Relaxed point defects in Mg3CdSe4 (P-43m)

Each is one defect in a periodic cell, named by the atoms that it adds and removes. Nearby atoms may have rearranged, and its site needn't be the most stable one. Unless it was free, the lattice is the bulk crystal's, which may come from another functional.

One interstitial Cu atom (Cd8CuMg24Se32), relaxed in r2SCAN+rVV10 with the lattice free:
65
Lattice="11.9754 0 0 0 11.9754 0 11.9754 11.9754 11.9754" pbc="T T T"
Mg 8.96 2.97 0.02
Cd 11.944 5.973 0.008
Mg 2.972 8.957 0.02
Mg 8.96 8.957 0.015
Cd 5.975 11.942 0.008
Se 10.414 4.439 1.541
Se 13.478 7.503 1.541
Se 4.442 10.412 1.541
Se 7.506 13.475 1.541
Se 4.424 4.421 1.559
Se 7.502 7.5 1.56
Se 10.418 10.415 1.56
Se 13.496 13.494 1.559
Mg 8.96 5.96 3.011
Mg 14.947 6.027 3.011
Mg 5.963 8.957 3.011
Mg 11.957 8.957 3.011
Mg 14.947 11.887 3.011
Mg 8.96 11.955 3.011
Mg 6.03 14.945 3.011
Mg 11.89 14.945 3.011
Cu 14.947 14.945 3.011
Se 10.418 7.5 4.461
Se 16.417 7.503 4.48
Se 7.502 10.415 4.461
Se 13.478 10.412 4.48
Se 10.414 13.475 4.48
Se 16.399 13.494 4.462
Se 7.506 16.415 4.48
Se 13.496 16.397 4.462
Mg 8.96 8.957 6.006
Mg 14.947 8.957 6.001
Cd 11.944 11.942 6.014
Mg 8.96 14.945 6.001
Cd 17.951 17.948 6.014
Cd 17.988 11.904 6.052
Mg 14.947 14.945 6.068
Cd 11.907 17.986 6.052
Se 10.416 10.414 7.542
Se 16.398 10.415 7.541
Se 13.478 13.475 7.544
Se 19.477 13.495 7.541
Se 10.418 16.395 7.541
Se 16.417 16.415 7.544
Se 13.497 19.475 7.541
Se 19.479 19.477 7.542
Mg 20.935 11.95 8.998
Mg 14.947 11.955 8.998
Mg 11.957 14.945 8.998
Mg 17.938 14.945 8.998
Mg 14.947 17.936 8.998
Mg 20.935 17.94 8.998
Mg 11.952 20.933 8.998
Mg 17.943 20.933 8.998
Se 16.417 13.475 10.453
Se 22.393 13.495 10.456
Se 13.478 16.415 10.453
Se 19.477 16.395 10.456
Se 16.398 19.475 10.456
Se 22.391 19.477 10.455
Se 13.497 22.391 10.456
Se 19.479 22.389 10.455
Mg 14.947 14.945 11.928
Cd 17.988 17.986 11.945
Cd 23.882 23.88 11.945
